Relaxed structures from a DFT study of one Ne atom in hydrogenated amorphous silicon carbonitride (SiCN:H) with 21% H (modelled as Si46N32C26H28)

They can include metastable forms, forms that only their symmetry keeps from distorting, and reference structures, such as a clean host or a free molecule. Many lattices were held, and may come from another functional. Learned potentials proposed many of the starting structures, and made any amorphous part.

A cell of the film with one added Ne (26 C, 28 H, 32 N, 1 Ne and 46 Si atoms), relaxed in r2SCAN+rVV10:
133
Lattice="11.1336 0.1343 0.0898 0.134 11.1444 -0.0813 0.0886 -0.0813 11.3627" pbc="T T T"
H 3.184 3.034 0.11
H 4.29 6.559 0.122
H 1.201 1.35 0.181
C 9.468 6.293 0.237
H 10.241 5.539 0.425
H 8.469 1.432 0.489
Si 7.721 5.84 0.453
C 10.875 10.111 0.532
C 4.834 10.549 0.465
Si 1.526 10.056 0.585
C 1.683 0.692 0.918
N 6.888 7.333 0.882
Si 3.527 0.927 0.964
Si 6.278 3.412 1.008
C 9.555 7.556 1.082
C 8.26 9.984 1.058
Si 6.675 11.051 1.073
Si 4.115 8.768 1.267
N 6.459 1.729 1.515
N 7.608 4.46 1.504
H 4.977 5.248 1.823
H 0.927 6.168 1.843
Si 7.872 8.343 1.831
C 2.474 9.298 2.017
Si 9.871 10.506 1.975
H 3.991 3.843 2.144
C 5.027 4.203 2.175
N 10.256 0.893 2.604
Si 0.951 1.062 2.629
N 0.595 6.676 2.659
Si 10.101 7.295 2.72
N 4.867 8.21 2.748
N 6.44 10.782 2.708
C 3.822 1.149 2.767
Si 5.61 1.158 2.971
N 1.647 2.714 3.027
N 9.912 3.653 3.125
Si 8.468 4.551 3.104
N 10.43 9.121 3.21
Si 3.247 10.611 3.318
Si 1.16 9.126 3.426
N 8.874 6.223 3.467
Si 5.877 9.428 3.495
Si 9.725 2.019 3.742
C 7.504 8.585 3.735
Si 0.414 3.61 3.931
C 1.477 10.882 3.862
Si 3.096 2.378 4.025
Si 5.552 4.487 4.011
N 3.094 6.144 3.983
Si 1.418 6.437 4.139
H 8.16 9.367 4.127
Si 4.358 7.253 4.18
H 10.1 9.363 4.155
C 5.845 6.262 4.47
Si 7.589 6.917 4.482
C 4.547 10.151 4.534
N 5.801 1.471 4.614
C 7.283 3.93 4.567
N 11.087 2.283 4.773
N 1.291 8.088 4.808
C 1.051 4.887 4.976
N 8.711 1.47 5.071
C 4.229 3.711 5.115
Si 7.165 2.19 5.298
Si 2.869 4.939 5.306
Si 4.53 0.612 5.485
N 2.906 1.356 5.452
H 5.766 6.076 5.556
Si 1.445 0.345 5.674
Si 10.064 2.104 6.101
H 10.213 4.484 6.068
N 8.076 6.466 6.088
C 3.899 7.899 6.072
Si 4.99 9.35 6.137
H 6.413 8.877 6.168
Si 7.824 4.744 6.266
Ne 10.481 7.08 6.314
Si 2.118 8.466 6.333
C 9.486 3.852 6.625
N 2.23 10.188 6.634
H 3.071 5.504 6.668
H 4.202 7.069 6.72
N 11.182 0.936 6.756
H 7.554 6.95 6.821
N 6.486 2.16 6.93
Si 5.28 3.449 6.998
C 5.021 11.007 7.032
H 10.263 9.437 7.079
H 8.705 0.117 7.519
N 6.456 4.674 7.478
Si 3.324 10.881 7.845
Si 6.304 0.747 7.931
H 2.441 2.074 7.918
C 1.213 7.858 7.957
H 1.665 5.022 8.149
Si 0.392 0.944 8.323
C 8.061 0.303 8.393
Si 9.854 3.978 8.394
Si 10.88 9.178 8.407
C 2.194 1.205 8.532
N 4.391 3.14 8.459
H 3.533 3.679 8.566
Si 0.834 6.124 8.689
H 1.994 8.149 8.688
N 10.333 5.588 8.841
N 10.489 2.393 8.855
N 3.863 9.885 9.143
N 8.363 3.582 9.185
Si 6.92 4.497 9.247
N 11.15 10.781 9.153
Si 8.838 1.938 9.377
C 9.504 8.408 9.513
Si 8.294 9.919 9.518
N 5.662 0.868 9.58
H 2.454 1.444 9.566
Si 9.206 6.576 9.762
H 3.138 9.607 9.806
N 6.67 9.26 9.899
Si 4.976 2.413 9.96
C 7.332 6.125 9.957
Si 5.271 10.393 10.031
H 1.23 6.315 10.125
H 3.773 7.679 10.336
N 6.087 3.573 10.587
Si 6.333 7.618 10.636
Si 10.189 11.053 10.576
H 2.127 9.27 10.752
C 9.315 1.527 11.091
C 4.502 7.514 11.134
N 3.846 2.151 11.209
Si 9.685 8.887 11.347
H 9.97 2.339 11.424

A cell of the film (26 C, 28 H, 32 N and 46 Si atoms), relaxed in r2SCAN+rVV10:
132
Lattice="11.1336 0.1343 0.0898 0.134 11.1444 -0.0813 0.0886 -0.0813 11.3627" pbc="T T T"
H 3.17 3.049 0.111
H 4.281 6.568 0.126
H 1.189 1.358 0.181
C 9.457 6.303 0.224
H 10.229 5.548 0.41
Si 7.71 5.852 0.448
H 8.46 1.428 0.484
C 10.867 10.124 0.517
C 4.821 10.561 0.463
Si 1.517 10.066 0.585
C 1.673 0.704 0.919
N 6.881 7.347 0.881
Si 3.517 0.941 0.962
Si 6.266 3.426 1.006
C 9.554 7.568 1.062
C 8.249 9.996 1.05
Si 6.663 11.062 1.069
Si 4.105 8.775 1.273
N 6.446 1.742 1.512
N 7.602 4.467 1.492
H 4.983 5.275 1.821
H 0.937 6.186 1.844
Si 7.869 8.356 1.827
C 2.463 9.306 2.021
Si 9.862 10.52 1.96
H 3.986 3.881 2.155
C 5.026 4.232 2.181
N 10.247 0.907 2.593
Si 0.941 1.078 2.63
N 0.586 6.681 2.661
Si 10.096 7.306 2.7
N 6.429 10.793 2.705
C 3.812 1.163 2.766
N 4.86 8.216 2.754
Si 5.6 1.17 2.969
N 1.642 2.735 3.026
N 9.904 3.669 3.117
Si 8.46 4.565 3.087
N 10.42 9.135 3.192
Si 3.236 10.622 3.316
N 8.857 6.238 3.428
Si 1.142 9.138 3.426
Si 5.872 9.438 3.495
Si 9.714 2.033 3.729
C 7.506 8.606 3.733
Si 0.403 3.625 3.93
C 1.467 10.894 3.86
Si 3.089 2.394 4.022
Si 5.551 4.515 4.02
N 3.078 6.167 3.999
H 8.155 9.396 4.117
H 10.083 9.368 4.136
Si 1.393 6.451 4.153
Si 4.351 7.268 4.194
C 5.853 6.29 4.502
Si 7.609 6.938 4.482
C 4.54 10.165 4.531
N 5.792 1.489 4.611
C 7.283 3.952 4.564
N 11.077 2.291 4.758
N 1.242 8.099 4.817
C 1.032 4.9 4.989
N 8.699 1.482 5.058
C 4.223 3.733 5.115
Si 7.157 2.208 5.293
Si 2.857 4.955 5.314
N 2.897 1.371 5.449
Si 4.521 0.628 5.481
H 5.781 6.106 5.59
Si 1.437 0.358 5.669
Si 10.055 2.11 6.086
H 10.221 4.488 6.08
N 8.197 6.484 6.062
C 3.873 7.918 6.075
Si 4.972 9.363 6.139
H 6.392 8.878 6.173
Si 7.847 4.766 6.254
Si 2.088 8.48 6.327
C 9.486 3.848 6.619
N 2.214 10.2 6.63
N 11.173 0.949 6.746
H 3.06 5.513 6.678
H 4.173 7.087 6.723
H 7.758 7.001 6.827
N 6.478 2.177 6.927
Si 5.282 3.473 6.99
H 10.21 9.403 7.045
C 5.006 11.022 7.029
H 8.685 0.128 7.514
N 6.465 4.702 7.458
Si 3.309 10.892 7.841
Si 6.287 0.763 7.927
H 2.427 2.089 7.93
C 1.167 7.858 7.923
H 1.614 5.016 8.096
Si 0.376 0.949 8.314
C 8.042 0.312 8.389
Si 9.836 3.977 8.387
Si 10.839 9.173 8.377
C 2.178 1.213 8.534
N 4.39 3.167 8.453
H 3.54 3.719 8.56
Si 0.795 6.123 8.64
H 1.938 8.14 8.67
N 10.294 5.598 8.814
N 10.472 2.396 8.854
N 3.849 9.894 9.137
N 11.124 10.778 9.123
N 8.346 3.586 9.18
Si 6.909 4.511 9.24
Si 8.819 1.944 9.374
C 9.478 8.416 9.501
Si 8.275 9.928 9.511
N 5.643 0.882 9.576
H 2.434 1.443 9.571
Si 9.184 6.585 9.751
H 3.124 9.61 9.797
N 6.653 9.272 9.897
Si 4.963 2.43 9.957
C 7.314 6.136 9.955
Si 5.255 10.405 10.028
H 1.207 6.308 10.073
H 3.759 7.688 10.343
N 6.073 3.588 10.585
Si 6.32 7.629 10.636
Si 10.18 11.059 10.558
H 2.123 9.278 10.755
C 9.301 1.53 11.084
C 4.49 7.524 11.139
N 3.833 2.167 11.207
Si 9.673 8.901 11.331
H 9.955 2.341 11.418

A cell of the film with one added Ne (26 C, 28 H, 32 N, 1 Ne and 46 Si atoms), relaxed in r2SCAN+rVV10:
133
Lattice="11.3335 0.0023 -0.0803 0.0021 11.3326 0.0532 -0.0801 0.0533 11.3846" pbc="T T T"
C 6.929 3.206 0.135
H 10.319 8.055 0.117
N 0.322 1.188 0.209
H 0.258 5.028 0.401
Si 2.742 4.592 0.596
H 6.835 4.148 0.687
Si 10.497 4.098 0.818
H 2.673 10.926 0.817
H 8.451 5.57 1.014
C 2.53 2.886 1.051
Ne 3.948 8.483 1.17
N 7.053 0.031 1.272
N 4.887 1.447 1.328
N 9.175 1.543 1.352
Si 6.516 1.789 1.422
C 10.169 10.436 1.444
Si 10.856 1.137 1.648
H 1.549 3.054 1.645
C 9.082 4.982 1.691
N 11.202 3.063 1.967
Si 8.635 11.323 1.968
C 2.602 5.48 2.237
H 10.549 9.718 2.189
Si 3.72 2.195 2.323
H 9.59 5.724 2.341
H 1.66 6.054 2.256
H 3.394 6.234 2.37
H 6.556 8.218 2.43
N 7.025 2.588 2.827
H 1.951 0.651 2.875
N 2.964 0.77 2.895
Si 8.07 4.07 3.032
H 6.075 5.342 2.978
H 8.233 8.304 2.999
C 7.183 8.322 3.327
H 2.326 8.55 3.326
C 11.197 0.937 3.598
Si 10.92 2.844 3.623
N 4.207 3.364 3.62
C 6.752 5.124 3.833
C 8.279 11.257 3.769
Si 2.737 4.38 3.883
N 4.936 9.981 3.939
Si 7.859 1.769 4.137
Si 6.757 9.997 4.109
Si 3.767 11.308 4.249
C 9.15 3.171 4.274
N 2.505 8.487 4.329
C 1.31 3.312 4.537
Si 10.113 11.003 4.492
Si 6.907 6.928 4.57
Si 5.691 3.675 4.679
H 4.657 0.991 4.798
H 2.417 6.466 4.8
Si 4.206 8.653 4.856
N 10.846 9.385 4.878
Si 1.196 1.381 5.002
N 2.931 5.618 5.081
N 5.218 7.215 5.115
N 6.723 2.245 5.42
C 2.258 11.164 5.395
Si 1.327 9.268 5.456
N 8.306 7.24 5.663
N 6.929 10.076 5.834
N 10.483 4.753 5.941
Si 9.835 8.209 5.871
N 9.68 0.172 6.016
Si 9.006 3.918 6.011
Si 4.289 6.015 6.056
H 10.894 7.226 6.052
Si 0.63 3.853 6.219
N 5.137 4.528 6.163
H 10.57 5.572 6.53
C 4.078 9.267 6.55
C 0.455 2.02 6.646
Si 8.371 10.559 6.645
H 3.33 3.069 6.717
N 7.755 4.882 6.876
N 1.527 8.498 6.962
Si 5.672 10.034 7.024
Si 3.071 10.8 7.01
Si 10.177 1.436 7.069
Si 7.361 1.886 7.067
N 8.938 2.586 7.081
Si 8.381 6.424 7.252
H 1.612 5.82 7.364
C 9.15 9.09 7.439
Si 6.203 4.347 7.509
H 9.803 6.412 7.631
N 7.692 0.289 7.716
C 3.179 2.714 7.742
C 1.214 4.863 7.703
N 3.862 6.64 7.707
Si 3.06 8.248 7.657
C 4.629 11.363 7.893
Si 1.643 1.68 8.016
H 10.093 9.364 7.981
C 6.235 2.677 8.161
H 0.277 5.088 8.237
Si 4.632 1.776 8.333
C 1.756 11.164 8.307
N 6.216 9.246 8.492
N 7.733 7.006 8.739
C 10.3 0.819 8.835
Si 7.831 8.706 8.833
Si 0.104 10.778 8.833
Si 2.261 3.943 8.896
N 5.601 4.886 9.104
Si 8.644 0.16 9.161
H 6.982 6.49 9.192
Si 4.361 6.059 9.29
N 3.327 9.058 9.326
Si 4.867 9.989 9.274
H 7.089 1.636 9.557
C 1.278 2.557 9.621
Si 5.886 3.282 9.905
Si 2.131 10.199 9.912
N 4.593 2.08 10.081
Si 10.95 2.087 10.128
H 2.148 6.031 10.141
H 4.846 7.16 10.146
C 2.898 5.213 10.219
N 0.344 9.801 10.197
C 8.478 9.849 10.201
C 7.747 1.163 10.273
N 5.414 10.709 10.722
N 9.857 3.293 10.75
C 2.753 0.068 11.142
Si 7.081 10.943 11.068
Si 4.443 0.748 11.182
Si 1.835 1.687 11.182
Si 10.167 9.564 11.198
Si 8.484 2.416 11.324

A cell of the film with one added Ne (26 C, 28 H, 32 N, 1 Ne and 46 Si atoms), relaxed in r2SCAN+rVV10:
133
Lattice="11.3335 0.0023 -0.0803 0.0021 11.3326 0.0532 -0.0801 0.0533 11.3846" pbc="T T T"
C 6.948 3.179 0.14
N 0.333 1.196 0.281
H 0.15 5.145 0.371
Si 2.81 4.59 0.606
H 6.862 4.12 0.693
Si 10.44 4.188 0.793
H 2.687 10.903 0.818
H 8.358 5.599 1.028
C 2.565 2.886 1.057
Ne 1.838 8.346 1.077
N 7.089 0.034 1.255
N 4.904 1.431 1.337
N 9.226 1.465 1.333
Si 6.539 1.758 1.423
C 9.937 10.025 1.433
Si 10.9 1.435 1.706
H 1.63 3.1 1.66
C 9.016 5.019 1.685
Si 8.692 11.221 1.936
N 11.159 3.194 2
C 2.611 5.473 2.241
H 1.632 5.983 2.234
H 10.323 9.358 2.212
Si 3.749 2.187 2.336
H 9.523 5.771 2.325
H 3.347 6.28 2.38
H 6.513 8.217 2.428
H 1.958 0.639 2.848
N 7.055 2.579 2.812
N 2.965 0.782 2.905
H 8.198 8.3 2.948
Si 8.047 4.082 3.036
H 6.047 5.335 2.991
C 7.161 8.314 3.31
H 2.327 8.57 3.323
C 11.194 1.003 3.576
N 4.217 3.36 3.635
Si 10.912 2.936 3.681
C 8.299 11.248 3.746
C 6.731 5.123 3.84
Si 2.755 4.389 3.896
N 4.932 9.982 3.926
Si 7.876 1.764 4.126
Si 6.761 9.995 4.089
Si 3.767 11.305 4.25
C 9.139 3.205 4.29
N 2.504 8.492 4.324
Si 10.118 11.023 4.458
C 1.318 3.342 4.558
Si 6.899 6.934 4.56
Si 5.695 3.677 4.703
H 4.662 0.987 4.795
H 2.43 6.477 4.803
Si 4.204 8.658 4.851
N 10.859 9.408 4.863
Si 1.204 1.402 4.997
N 2.942 5.628 5.089
N 5.218 7.223 5.122
N 6.733 2.246 5.414
Si 1.325 9.273 5.45
C 2.252 11.175 5.39
N 8.306 7.243 5.639
Si 9.836 8.223 5.84
N 6.923 10.095 5.815
N 9.687 0.196 5.992
Si 9.008 3.93 6.032
N 10.493 4.757 5.965
H 10.892 7.233 6.002
Si 4.299 6.025 6.066
N 5.141 4.533 6.179
Si 0.641 3.866 6.254
H 10.577 5.588 6.539
C 4.072 9.279 6.54
Si 8.376 10.573 6.614
C 0.463 2.03 6.652
H 3.325 3.088 6.741
N 7.759 4.891 6.881
N 1.529 8.496 6.954
Si 5.667 10.048 7.007
Si 3.064 10.809 7.008
Si 10.184 1.44 7.075
Si 7.367 1.888 7.064
N 8.945 2.592 7.091
Si 8.383 6.441 7.234
H 1.629 5.824 7.406
C 9.145 9.096 7.404
Si 6.212 4.351 7.522
H 9.806 6.44 7.613
N 7.703 0.292 7.698
C 1.219 4.87 7.742
N 3.871 6.647 7.713
Si 3.062 8.255 7.653
C 4.624 0.039 7.834
C 3.178 2.723 7.762
Si 1.646 1.678 8.03
H 10.085 9.368 7.953
C 6.239 2.678 8.16
Si 4.634 1.78 8.34
H 0.28 5.103 8.269
C 1.758 11.168 8.309
N 6.202 9.247 8.465
N 7.729 7.016 8.715
C 10.31 0.816 8.846
Si 7.817 8.715 8.797
Si 0.108 10.767 8.843
Si 2.266 3.936 8.927
Si 8.651 0.143 9.147
N 5.614 4.885 9.118
H 6.991 6.492 9.178
Si 4.378 6.064 9.292
N 3.33 9.057 9.32
Si 4.866 9.991 9.264
H 7.104 1.634 9.546
C 1.285 2.543 9.651
Si 5.903 3.271 9.912
Si 2.125 10.187 9.913
N 4.603 2.076 10.091
Si 10.957 2.071 10.159
C 2.925 5.21 10.237
H 2.179 6.035 10.186
H 4.853 7.165 10.154
N 0.351 9.781 10.19
C 8.461 9.835 10.156
C 7.755 1.147 10.257
N 5.418 10.698 10.717
N 9.86 3.284 10.772
C 2.759 0.056 11.148
Si 7.091 10.926 11.057
Si 4.454 0.735 11.187
Si 1.849 1.672 11.207
H 10.233 7.914 11.169
Si 10.098 9.399 11.161
Si 8.496 2.374 11.327

A cell of the film with one added Ne (26 C, 28 H, 32 N, 1 Ne and 46 Si atoms), relaxed in r2SCAN+rVV10:
133
Lattice="11.3335 0.0023 -0.0803 0.0021 11.3326 0.0532 -0.0801 0.0533 11.3846" pbc="T T T"
Si 8.595 2.319 -0.009
H 11.225 5.369 0.116
H 10.312 7.999 0.076
C 6.935 3.145 0.158
N 0.366 1.267 0.299
Si 2.912 4.559 0.614
H 6.808 4.076 0.716
Si 10.35 4.324 0.719
H 2.671 10.916 0.823
C 2.671 2.901 1.007
H 8.138 5.523 0.985
N 7.076 0.018 1.255
N 4.883 1.361 1.373
N 9.283 1.502 1.396
Si 6.489 1.76 1.429
C 10.151 10.339 1.437
Si 10.87 0.778 1.605
C 8.87 5.021 1.627
H 0.886 3.502 1.877
N 11.221 3.633 2.026
Si 8.612 11.308 1.994
C 2.75 5.489 2.238
H 9.34 5.827 2.221
H 1.792 6.032 2.189
H 10.5 9.598 2.172
Si 3.703 2.186 2.329
H 3.514 6.261 2.418
H 6.56 8.203 2.433
N 7.043 2.549 2.813
H 1.947 0.639 2.892
N 2.959 0.757 2.917
Si 8.021 4.061 3.024
H 6.036 5.321 3.015
H 8.235 8.277 3.014
C 7.183 8.301 3.333
H 2.326 8.5 3.333
Ne 11.246 6.676 3.374
C 11.217 0.966 3.52
Si 10.916 2.904 3.553
N 4.224 3.324 3.66
C 8.28 11.241 3.783
Si 2.775 4.373 3.868
C 6.723 5.099 3.86
N 4.94 9.957 3.938
Si 7.864 1.765 4.138
Si 6.753 9.974 4.122
C 9.153 3.173 4.242
N 2.507 8.474 4.336
Si 3.77 11.287 4.253
C 1.322 3.295 4.504
Si 10.123 11.022 4.486
Si 6.901 6.907 4.579
Si 5.675 3.662 4.72
H 4.667 0.956 4.815
H 2.419 6.436 4.816
Si 4.206 8.633 4.861
N 10.856 9.404 4.863
Si 1.222 1.387 4.98
N 2.938 5.591 5.099
N 5.219 7.202 5.129
N 6.737 2.239 5.427
C 2.256 11.152 5.397
Si 1.337 9.271 5.458
N 8.314 7.233 5.656
N 6.934 10.076 5.841
N 10.498 4.75 5.918
Si 9.837 8.216 5.857
N 9.693 0.191 6.01
Si 9.019 3.918 5.992
H 10.901 7.241 6.036
Si 4.289 6.002 6.077
Si 0.647 3.848 6.194
N 5.14 4.518 6.198
H 10.589 5.567 6.511
C 0.475 2.017 6.634
C 4.078 9.259 6.55
Si 8.384 10.566 6.639
H 3.342 3.063 6.743
N 7.765 4.876 6.87
N 1.527 8.502 6.968
Si 5.672 10.024 7.023
Si 3.074 10.794 7.013
Si 10.199 1.449 7.077
Si 7.379 1.888 7.071
N 8.956 2.592 7.069
Si 8.398 6.414 7.243
H 1.611 5.812 7.368
C 9.16 9.094 7.425
Si 6.217 4.342 7.534
H 9.822 6.408 7.618
N 7.719 0.292 7.719
C 1.223 4.845 7.691
N 3.869 6.636 7.717
Si 3.062 8.239 7.661
C 3.195 2.707 7.767
C 4.638 11.35 7.893
Si 1.652 1.686 8.03
H 10.105 9.364 7.965
C 6.255 2.667 8.171
H 0.279 5.057 8.22
Si 4.651 1.759 8.345
C 1.764 11.165 8.314
N 6.222 9.237 8.487
N 7.75 6.998 8.729
Si 7.837 8.698 8.813
Si 0.115 10.79 8.84
C 10.323 0.837 8.859
Si 2.273 3.951 8.911
N 5.614 4.871 9.13
Si 8.671 0.156 9.161
H 6.994 6.487 9.181
Si 4.365 6.051 9.307
N 3.328 9.051 9.329
Si 4.873 9.974 9.277
H 7.158 1.661 9.572
C 1.286 2.562 9.642
Si 5.899 3.253 9.92
Si 2.14 10.197 9.918
N 4.634 2.031 10.088
H 4.879 7.158 10.143
Si 10.97 2.118 10.175
C 2.906 5.224 10.216
H 2.132 6.018 10.152
N 0.337 9.8 10.201
C 8.488 9.831 10.184
C 7.783 1.143 10.288
N 5.42 10.677 10.731
N 9.834 3.295 10.763
C 2.744 0.064 11.149
Si 10.159 9.502 11.146
Si 7.089 10.928 11.05
Si 4.444 0.717 11.202
Si 1.889 1.738 11.221

A cell of the film with one added Ne (26 C, 28 H, 32 N, 1 Ne and 46 Si atoms), relaxed in r2SCAN+rVV10:
133
Lattice="11.3335 0.0023 -0.0803 0.0021 11.3326 0.0532 -0.0801 0.0533 11.3846" pbc="T T T"
C 6.943 3.206 0.131
H 10.325 8.05 0.11
N 0.334 1.182 0.203
Ne 6.9 7.18 0.308
H 0.281 5.016 0.397
Si 2.749 4.588 0.587
H 6.851 4.149 0.682
Si 10.516 4.089 0.815
H 2.689 10.918 0.811
C 2.543 2.882 1.045
H 8.481 5.56 1.01
N 7.065 0.03 1.267
N 4.9 1.446 1.324
N 9.188 1.54 1.348
Si 6.529 1.789 1.418
C 10.179 10.431 1.44
Si 10.869 1.132 1.644
H 1.561 3.048 1.641
C 9.106 4.974 1.691
N 11.22 3.053 1.963
Si 8.646 11.321 1.964
C 2.614 5.48 2.227
H 1.671 6.051 2.248
H 10.558 9.712 2.185
Si 3.733 2.195 2.317
H 9.614 5.716 2.34
H 3.406 6.236 2.356
H 6.538 8.227 2.448
N 7.039 2.587 2.822
H 1.963 0.651 2.868
N 2.976 0.774 2.894
Si 8.087 4.068 3.028
H 6.091 5.34 2.971
H 8.228 8.303 2.973
C 7.187 8.324 3.326
H 2.342 8.552 3.321
C 11.21 0.932 3.594
Si 10.933 2.839 3.619
N 4.221 3.364 3.613
C 6.767 5.124 3.827
C 8.291 11.255 3.765
Si 2.75 4.379 3.875
N 4.947 9.981 3.934
Si 7.872 1.767 4.133
Si 6.769 9.997 4.108
Si 3.778 11.307 4.245
C 9.164 3.166 4.271
N 2.517 8.485 4.324
C 1.324 3.309 4.532
Si 10.124 11 4.488
Si 6.919 6.928 4.566
Si 5.705 3.675 4.673
H 4.669 0.99 4.796
H 2.429 6.465 4.791
Si 4.218 8.652 4.852
N 10.858 9.383 4.874
Si 1.209 1.377 4.997
N 2.942 5.617 5.072
N 5.23 7.214 5.111
N 6.736 2.245 5.415
C 2.27 11.162 5.391
Si 1.339 9.267 5.451
N 8.319 7.239 5.657
N 6.939 10.076 5.833
N 10.495 4.751 5.933
Si 9.848 8.207 5.866
N 9.69 0.171 6.012
Si 9.018 3.916 6.006
Si 4.299 6.013 6.048
H 10.906 7.225 6.048
Si 0.642 3.851 6.212
N 5.15 4.527 6.156
H 10.584 5.572 6.521
C 4.09 9.265 6.546
C 0.467 2.018 6.64
Si 8.382 10.558 6.642
H 3.342 3.065 6.713
N 7.767 4.88 6.87
N 1.539 8.496 6.957
Si 5.683 10.032 7.022
Si 3.083 10.798 7.007
Si 10.189 1.434 7.065
Si 7.373 1.886 7.063
N 8.951 2.585 7.077
Si 8.394 6.422 7.246
H 1.623 5.817 7.361
C 9.162 9.089 7.434
Si 6.214 4.346 7.504
H 9.816 6.409 7.627
N 7.703 0.289 7.712
C 3.191 2.711 7.737
C 1.224 4.859 7.697
N 3.869 6.636 7.697
Si 3.071 8.245 7.651
C 4.641 11.361 7.891
Si 1.655 1.676 8.01
H 10.105 9.364 7.976
C 6.247 2.678 8.156
H 0.286 5.083 8.231
Si 4.644 1.774 8.33
C 1.766 11.161 8.302
N 6.227 9.242 8.489
N 7.746 7.004 8.733
C 10.312 0.816 8.83
Si 7.843 8.704 8.828
Si 0.115 10.774 8.828
Si 2.27 3.937 8.89
N 5.612 4.887 9.1
Si 8.655 0.158 9.157
H 6.991 6.489 9.18
Si 4.364 6.053 9.28
N 3.337 9.056 9.321
Si 4.878 9.986 9.272
H 7.101 1.636 9.553
C 1.29 2.551 9.616
Si 5.898 3.282 9.901
Si 2.141 10.197 9.907
N 4.607 2.078 10.078
Si 10.962 2.081 10.123
H 2.156 6.024 10.132
H 4.824 7.165 10.129
C 2.904 5.206 10.211
N 0.355 9.798 10.193
C 8.49 9.848 10.195
C 7.759 1.162 10.269
N 9.872 3.289 10.747
N 5.426 10.704 10.72
C 2.766 0.064 11.137
Si 7.093 10.942 11.065
Si 4.456 0.745 11.179
Si 1.847 1.682 11.178
Si 10.177 9.56 11.193
Si 8.497 2.414 11.321

A cell of the film with one added Ne (26 C, 28 H, 32 N, 1 Ne and 46 Si atoms), relaxed in r2SCAN+rVV10:
133
Lattice="11.3335 0.0023 -0.0803 0.0021 11.3326 0.0532 -0.0801 0.0533 11.3846" pbc="T T T"
Si 8.542 2.367 -0.049
C 6.906 3.208 0.146
N 0.298 1.192 0.219
H 10.291 8.076 0.162
H 0.228 5.038 0.413
Si 2.728 4.589 0.605
H 6.811 4.15 0.697
Si 10.474 4.102 0.829
H 2.655 10.923 0.828
H 8.429 5.576 1.028
C 2.508 2.886 1.063
N 7.031 0.034 1.283
N 4.865 1.448 1.34
N 9.151 1.551 1.365
Si 6.493 1.792 1.433
C 10.148 10.451 1.46
Si 10.832 1.137 1.659
H 1.525 3.056 1.655
C 9.059 4.984 1.704
N 11.181 3.067 1.977
Si 8.61 11.331 1.981
C 2.588 5.483 2.244
H 10.528 9.73 2.201
Si 3.698 2.196 2.335
H 1.647 6.057 2.261
H 9.569 5.724 2.355
H 3.382 6.237 2.375
H 6.532 8.221 2.439
N 7.001 2.59 2.838
H 1.929 0.651 2.882
N 2.941 0.774 2.911
Si 8.048 4.071 3.042
H 6.053 5.34 2.989
H 8.208 8.303 3.01
C 7.158 8.322 3.337
H 2.305 8.549 3.339
C 11.175 0.937 3.608
Si 10.899 2.844 3.632
N 4.186 3.364 3.631
C 6.729 5.125 3.845
C 8.254 11.258 3.781
Si 2.717 4.381 3.892
N 4.911 9.978 3.949
Si 7.836 1.77 4.149
Si 6.733 9.997 4.121
C 9.128 3.169 4.283
N 2.481 8.484 4.342
Si 3.743 11.306 4.261
C 1.292 3.309 4.542
Si 10.09 11.003 4.502
Si 6.882 6.929 4.579
Si 5.669 3.675 4.69
H 4.635 0.987 4.811
H 2.392 6.465 4.812
Si 4.182 8.65 4.869
N 10.823 9.384 4.888
Si 1.175 1.378 5.01
N 2.907 5.617 5.092
N 5.194 7.214 5.128
N 6.701 2.246 5.431
C 2.235 11.161 5.407
Si 1.303 9.266 5.468
N 8.28 7.243 5.671
N 6.905 10.074 5.846
N 10.465 4.75 5.942
Si 9.812 8.208 5.881
N 9.657 0.171 6.027
Si 8.986 3.918 6.018
Si 4.264 6.013 6.068
H 10.87 7.224 6.058
Si 0.612 3.849 6.222
N 5.114 4.527 6.173
H 10.553 5.573 6.528
C 4.054 9.264 6.563
C 0.435 2.018 6.654
H 3.311 3.065 6.727
Si 8.349 10.558 6.657
N 7.732 4.881 6.881
N 1.502 8.494 6.975
Si 5.649 10.03 7.037
Si 3.049 10.799 7.023
Si 10.157 1.437 7.078
Si 7.34 1.887 7.077
N 8.918 2.587 7.089
Si 8.356 6.423 7.257
H 1.558 5.826 7.387
Si 6.181 4.345 7.518
C 9.129 9.089 7.45
H 9.778 6.405 7.623
N 7.67 0.289 7.727
C 1.189 4.85 7.71
N 3.837 6.637 7.72
Si 3.036 8.245 7.67
C 3.16 2.71 7.751
C 4.608 11.36 7.906
Si 1.622 1.679 8.026
H 10.072 9.366 7.991
C 6.214 2.677 8.171
H 0.243 5.034 8.24
Si 4.612 1.773 8.345
C 1.733 11.163 8.319
N 6.194 9.243 8.505
C 10.277 0.824 8.845
N 7.718 7.004 8.75
Si 7.812 8.705 8.845
Si 0.082 10.783 8.849
Si 2.244 3.94 8.904
N 5.583 4.886 9.113
Si 8.622 0.162 9.172
H 6.972 6.485 9.207
Si 4.342 6.057 9.302
N 3.302 9.056 9.34
Si 4.845 9.986 9.288
H 7.068 1.638 9.568
C 1.258 2.556 9.631
Ne -0.058 6.922 9.656
Si 5.865 3.283 9.915
Si 2.108 10.201 9.925
N 4.574 2.079 10.092
Si 10.929 2.091 10.138
C 2.884 5.206 10.23
H 2.136 6.024 10.155
H 4.825 7.159 10.16
N 0.32 9.813 10.217
C 8.457 9.851 10.213
C 7.726 1.165 10.285
N 5.392 10.707 10.735
N 9.835 3.297 10.76
Si 7.059 10.945 11.08
C 2.731 0.069 11.155
Si 4.421 0.748 11.195
Si 1.812 1.687 11.194
Si 10.143 9.577 11.218
